Relaxed surfaces of Fe8NbTi3Sn4 (Pm-3m)

Miller indices refer to the conventional cell with roughly a = 6.0 Å. A slab's termination, or an adsorbate's site, needn't be the most stable one. Unless it was free, the lattice is the bulk crystal's, which may come from another functional.

A (110) slab (24 Fe, 3 Nb, 12 Sn and 9 Ti atoms, net moment 1.2 μB), relaxed in r2SCAN with the first 16 atoms held:
48
Lattice="6.1901 0 0 0 8.6745 0 0 0 25.6232" pbc="T T F"
Sn 0 1.969 11.728
Ti 3.095 1.969 11.728
Fe 1.549 4.138 11.727
Fe 4.641 4.138 11.727
Sn 0 6.306 11.728
Ti 3.095 6.306 11.728
Fe 1.549 8.474 11.729
Fe 4.641 8.474 11.729
Fe 1.549 1.928 13.897
Fe 4.641 1.928 13.897
Nb 0 4.097 13.896
Sn 3.095 4.097 13.896
Fe 1.549 6.267 13.895
Fe 4.641 6.267 13.895
Ti 0 8.435 13.896
Sn 3.095 8.435 13.896
Sn 0 1.981 7.209
Sn 0 6.3 7.218
Fe 1.623 4.131 7.335
Fe 4.567 4.131 7.335
Fe 1.611 8.468 7.327
Fe 4.579 8.468 7.327
Ti 3.095 2.046 7.545
Ti 3.095 6.374 7.541
Fe 1.536 2.02 9.503
Fe 4.654 2.02 9.503
Ti 0 4.172 9.541
Fe 1.537 6.355 9.502
Fe 4.653 6.355 9.502
Nb 0 8.513 9.542
Sn 3.095 4.187 9.619
Sn 3.095 8.526 9.614
Sn 0 1.877 16.005
Sn 0 6.232 16.029
Ti 3.095 1.881 16.059
Fe 1.559 4.05 16.119
Fe 4.631 4.05 16.119
Ti 3.095 6.24 16.084
Fe 1.563 8.39 16.122
Fe 4.627 8.39 16.122
Ti 0 3.999 18.098
Nb 0 8.416 18.137
Fe 1.527 1.907 18.224
Fe 4.663 1.907 18.224
Fe 1.495 6.254 18.308
Fe 4.695 6.254 18.308
Sn 3.095 4.072 18.392
Sn 3.095 8.425 18.433

A (100) slab (16 Fe, 2 Nb, 8 Sn and 6 Ti atoms, net moment 4.2 μB), relaxed in r2SCAN with the first 16 atoms held:
32
Lattice="6.1901 0 0 0 6.1901 0 0 0 25.4149" pbc="T T F"
Nb 0 0 10.429
Sn 3.095 0 10.429
Sn 0 3.095 10.429
Ti 3.095 3.095 10.429
Fe 1.549 1.549 11.948
Fe 4.641 1.549 11.948
Fe 1.549 4.641 11.948
Fe 4.641 4.641 11.948
Sn 0 0 13.467
Ti 3.095 0 13.467
Ti 0 3.095 13.467
Sn 3.095 3.095 13.467
Fe 1.549 1.549 14.986
Fe 4.641 1.549 14.986
Fe 1.549 4.641 14.986
Fe 4.641 4.641 14.986
Sn 0 0 7.244
Sn 3.095 3.095 7.256
Ti 3.095 0 7.432
Ti 0 3.095 7.432
Fe 1.546 1.546 8.831
Fe 4.644 1.546 8.831
Fe 1.546 4.644 8.831
Fe 4.644 4.644 8.831
Ti 3.095 3.095 16.385
Nb 0 0 16.538
Sn 3.095 0 16.548
Sn 0 3.095 16.548
Fe 1.788 1.788 18.128
Fe 4.402 1.788 18.128
Fe 1.788 4.402 18.128
Fe 4.402 4.402 18.128

A (210) slab (32 Fe, 4 Nb, 16 Sn and 12 Ti atoms, net moment 1 μB), relaxed in r2SCAN with the first 24 atoms held:
64
Lattice="6.1901 0 0 0 13.7913 0 0 0 25.0081" pbc="T T F"
Sn 0 4.017 10.799
Ti 3.095 4.017 10.799
Nb 0 10.912 10.799
Sn 3.095 10.912 10.799
Fe 1.549 6.076 11.48
Fe 4.641 6.076 11.48
Fe 1.549 12.972 11.481
Fe 4.641 12.972 11.481
Ti 0 1.238 12.163
Sn 3.095 1.238 12.163
Sn 0 8.134 12.163
Ti 3.095 8.134 12.163
Fe 1.549 3.296 12.845
Fe 4.641 3.296 12.845
Fe 1.549 10.191 12.846
Fe 4.641 10.191 12.846
Nb 0 5.356 13.527
Sn 3.095 5.356 13.527
Sn 0 12.251 13.527
Ti 3.095 12.251 13.527
Fe 1.549 0.52 14.208
Fe 4.641 0.52 14.208
Fe 1.549 7.415 14.208
Fe 4.641 7.415 14.208
Fe 1.248 7.034 7.443
Fe 4.942 7.034 7.443
Fe 1.81 0.263 7.472
Fe 4.38 0.263 7.472
Sn 3.095 2.672 7.884
Sn 0 9.52 7.865
Nb 0 2.537 8.104
Ti 3.095 9.482 8.124
Fe 1.424 4.745 8.572
Fe 4.766 4.745 8.572
Fe 1.649 11.651 8.569
Fe 4.542 11.651 8.569
Sn 3.095 6.741 9.419
Sn 0 13.634 9.43
Ti 0 6.795 9.555
Ti 3.095 13.715 9.555
Fe 1.564 8.891 10.047
Fe 4.627 8.891 10.047
Fe 1.528 1.987 10.057
Fe 4.662 1.987 10.057
Sn 0 2.587 14.822
Sn 3.095 9.482 14.827
Ti 3.095 2.589 14.87
Ti 0 9.499 14.89
Fe 1.515 4.661 15.616
Fe 4.675 4.661 15.616
Fe 1.589 11.555 15.601
Fe 4.601 11.555 15.601
Ti 3.095 6.712 16.189
Nb 0 13.635 16.213
Sn 0 6.805 16.36
Sn 3.095 13.694 16.354
Fe 1.441 1.983 16.997
Fe 4.749 1.983 16.997
Fe 1.643 8.904 17.016
Fe 4.547 8.904 17.016
Ti 0 4.006 17.517
Ti 3.095 10.908 17.49
Sn 3.095 4.013 17.709
Sn 0 10.946 17.709

A (221) slab (48 Fe, 6 Nb, 24 Sn and 18 Ti atoms, net moment 0.8 μB), relaxed in r2SCAN with the first 36 atoms held:
96
Lattice="8.6745 0 0 4.2573 13.1177 0 0 0 27.0599" pbc="T T F"
Fe 2.33 4.436 11.484
Fe 6.665 4.437 11.483
Fe 4.458 10.995 11.485
Fe 8.794 10.996 11.483
Sn 4.497 5.896 11.995
Sn 8.834 5.896 11.995
Ti 6.626 12.455 11.995
Ti 10.963 12.455 11.995
Fe 4.536 0.797 12.505
Fe 8.875 0.796 12.507
Fe 6.665 7.355 12.505
Fe 11.004 7.355 12.507
Sn 2.369 2.258 13.018
Sn 6.706 2.258 13.018
Ti 4.497 8.817 13.018
Nb 8.834 8.817 13.018
Fe 4.536 3.72 13.529
Fe 8.875 3.72 13.531
Fe 6.665 10.279 13.529
Fe 11.004 10.278 13.531
Ti 2.369 5.179 14.041
Ti 6.706 5.179 14.041
Sn 4.497 11.738 14.041
Sn 8.834 11.738 14.041
Fe 2.407 0.08 14.552
Fe 6.747 0.079 14.553
Fe 4.536 6.639 14.551
Fe 8.875 6.638 14.553
Nb 4.577 1.541 15.064
Ti 8.914 1.541 15.064
Sn 6.706 8.1 15.064
Sn 11.043 8.1 15.064
Fe 2.407 3.003 15.576
Fe 6.747 3.003 15.577
Fe 4.536 9.562 15.575
Fe 8.875 9.562 15.577
Fe 6.289 11.01 7.201
Fe 4.492 12.858 7.414
Sn 4.453 7.405 7.916
Sn 8.804 7.394 7.925
Ti 2.422 0.767 8.065
Ti 6.485 0.82 8.077
Fe 8.841 2.075 8.335
Fe 10.945 8.906 8.339
Fe 6.63 8.817 8.351
Fe 4.526 2.33 8.643
Sn 2.29 3.732 8.793
Sn 6.7 3.766 8.78
Nb 4.427 10.31 8.951
Ti 8.725 10.272 9.038
Fe 4.477 5.131 9.359
Fe 8.831 5.156 9.361
Fe 6.6 11.736 9.407
Fe 10.95 11.698 9.363
Ti 2.295 6.641 9.926
Sn 0.161 0.032 10.044
Sn 4.506 0.003 9.958
Ti 6.624 6.614 9.952
Fe 2.343 1.519 10.424
Fe 6.652 1.53 10.397
Fe 4.463 8.092 10.474
Fe 8.788 8.115 10.476
Ti 4.505 2.994 11.02
Nb 8.847 2.972 10.962
Sn 6.609 9.547 10.989
Sn 10.972 9.542 10.989
Sn 8.906 4.459 16.047
Ti 6.689 11.007 16.047
Sn 4.595 4.462 16.051
Ti 11.038 11.018 16.082
Fe 2.419 5.883 16.585
Fe 6.746 5.908 16.574
Fe 8.871 12.481 16.637
Fe 4.545 12.463 16.656
Sn 6.81 0.848 17.027
Sn 2.429 0.881 17.141
Ti 8.913 7.335 17.139
Nb 4.564 7.391 17.138
Fe 4.617 2.247 17.628
Fe 11.043 8.825 17.694
Fe 6.731 8.859 17.712
Fe 8.922 2.435 17.819
Ti 2.551 3.743 18.023
Ti 6.717 3.721 18.06
Sn 4.507 10.223 18.278
Sn 8.912 10.261 18.251
Fe 6.679 11.676 18.456
Fe 8.939 4.906 18.705
Fe 4.57 5.218 18.681
Fe 11.058 11.842 18.667
Nb 0.344 0.047 18.973
Ti 4.633 0.119 18.98
Sn 6.792 6.56 19.136
Sn 2.362 6.573 19.151
Fe 6.774 1.288 19.664
Fe 4.929 3.049 19.81

A (111) slab (24 Fe, 3 Nb, 12 Sn and 9 Ti atoms, net moment 0.3 μB), relaxed in r2SCAN with the first 20 atoms held:
48
Lattice="8.6745 0 0 4.2573 7.558 0 0 0 25.4351" pbc="T T F"
Fe 4.458 2.606 10.943
Fe 8.794 2.607 10.942
Fe 6.587 6.382 10.942
Fe 10.922 6.383 10.94
Nb 0.16 0.093 11.83
Ti 4.497 0.093 11.83
Ti 2.289 3.872 11.83
Ti 6.626 3.872 11.83
Fe 2.33 1.362 12.719
Fe 6.665 1.363 12.718
Fe 4.458 5.138 12.718
Fe 8.794 5.139 12.716
Sn 4.497 2.628 13.606
Sn 8.834 2.628 13.606
Sn 6.626 6.407 13.606
Sn 10.963 6.407 13.606
Fe 0.201 0.117 14.495
Fe 4.536 0.119 14.493
Fe 2.33 3.894 14.493
Fe 6.665 3.895 14.492
Fe 6.405 3.581 6.92
Fe 6.934 1.16 7.516
Nb 4.436 2.561 8.405
Ti 8.762 2.702 8.456
Ti 10.812 6.21 8.461
Ti 6.596 6.288 8.456
Fe 8.679 0.121 9.048
Fe 4.536 0.084 9.178
Fe 6.607 3.869 9.188
Fe 2.289 3.822 9.304
Sn 2.269 1.294 9.963
Sn 4.421 5.128 10
Sn 6.614 1.364 10.139
Sn 8.747 5.118 10.059
Ti 2.378 1.379 15.295
Ti 4.493 5.149 15.302
Ti 6.696 1.387 15.393
Nb 8.824 5.164 15.404
Fe 8.897 2.6 16.322
Fe 11.016 6.37 16.323
Fe 4.499 2.724 16.373
Fe 6.648 6.495 16.379
Sn 0.094 0.148 17.219
Sn 4.666 0.136 17.171
Sn 2.236 3.925 17.244
Sn 6.78 3.881 17.175
Fe 2.397 1.319 17.725
Fe 4.54 5.104 17.731

A (310) slab (48 Fe, 6 Nb, 24 Sn and 18 Ti atoms, net moment 0.5 μB), relaxed in r2SCAN with the first 32 atoms held:
96
Lattice="6.1901 0 0 0 19.5394 0 0 0 25.3695" pbc="T T F"
Fe 1.549 4.78 11.24
Fe 4.641 4.78 11.24
Nb 0 9.663 11.241
Sn 3.095 9.663 11.241
Fe 1.549 14.547 11.242
Fe 4.641 14.547 11.242
Ti 0 19.433 11.241
Sn 3.095 19.433 11.241
Fe 1.549 1.835 12.204
Fe 4.641 1.835 12.204
Sn 0 6.722 12.204
Ti 3.095 6.722 12.204
Fe 1.549 11.608 12.203
Fe 4.641 11.608 12.203
Sn 0 16.491 12.204
Ti 3.095 16.491 12.204
Nb 0 3.78 13.166
Sn 3.095 3.78 13.166
Fe 1.549 8.664 13.167
Fe 4.641 8.664 13.167
Ti 0 13.55 13.166
Sn 3.095 13.55 13.166
Fe 1.549 18.436 13.166
Fe 4.641 18.436 13.166
Sn 0 0.839 14.129
Ti 3.095 0.839 14.129
Fe 1.549 5.725 14.129
Fe 4.641 5.725 14.129
Sn 0 10.608 14.129
Ti 3.095 10.608 14.129
Fe 1.549 15.492 14.129
Fe 4.641 15.492 14.129
Sn 3.095 1.912 7.251
Sn 3.095 11.66 7.271
Fe 1.33 16.085 7.334
Fe 4.86 16.085 7.334
Fe 1.251 6.246 7.365
Fe 4.939 6.246 7.365
Ti 0 11.596 7.442
Nb 0 1.813 7.466
Sn 0 8.606 8.146
Sn 0 18.398 8.147
Fe 1.42 3.853 8.213
Fe 4.77 3.853 8.213
Fe 1.445 13.62 8.193
Fe 4.745 13.62 8.193
Ti 3.095 8.71 8.381
Ti 3.095 18.495 8.373
Fe 1.538 0.865 9.238
Fe 4.652 0.865 9.238
Fe 1.527 10.624 9.225
Fe 4.663 10.624 9.225
Sn 3.095 5.739 9.29
Sn 3.095 15.511 9.294
Ti 0 5.75 9.437
Nb 0 15.53 9.402
Fe 1.567 7.76 10.217
Fe 4.623 7.76 10.217
Fe 1.568 17.531 10.213
Fe 4.623 17.531 10.213
Sn 0 2.812 10.303
Ti 3.095 2.836 10.282
Sn 0 12.591 10.297
Ti 3.095 12.602 10.289
Fe 1.523 2.747 15.149
Fe 4.667 2.747 15.149
Ti 0 7.67 15.089
Sn 3.095 7.69 15.058
Fe 1.523 12.51 15.138
Fe 4.667 12.51 15.138
Nb 0 17.431 15.102
Sn 3.095 17.451 15.067
Ti 3.095 4.754 15.931
Ti 3.095 14.492 15.927
Sn 0 4.773 16.091
Fe 1.565 9.635 16.129
Fe 4.625 9.635 16.129
Sn 0 14.525 16.065
Fe 1.562 19.407 16.146
Fe 4.628 19.407 16.146
Ti 0 1.797 16.986
Nb 0 11.611 17.008
Sn 3.095 1.893 17.198
Fe 1.669 6.661 17.156
Fe 4.521 6.661 17.156
Sn 3.095 11.626 17.178
Fe 1.661 16.389 17.155
Fe 4.53 16.389 17.155
Ti 3.095 8.675 17.898
Ti 3.095 18.437 17.913
Fe 1.841 4.256 18.007
Fe 4.349 4.256 18.007
Fe 1.804 13.9 17.958
Fe 4.386 13.9 17.958
Sn 0 8.628 18.087
Sn 0 18.354 18.107
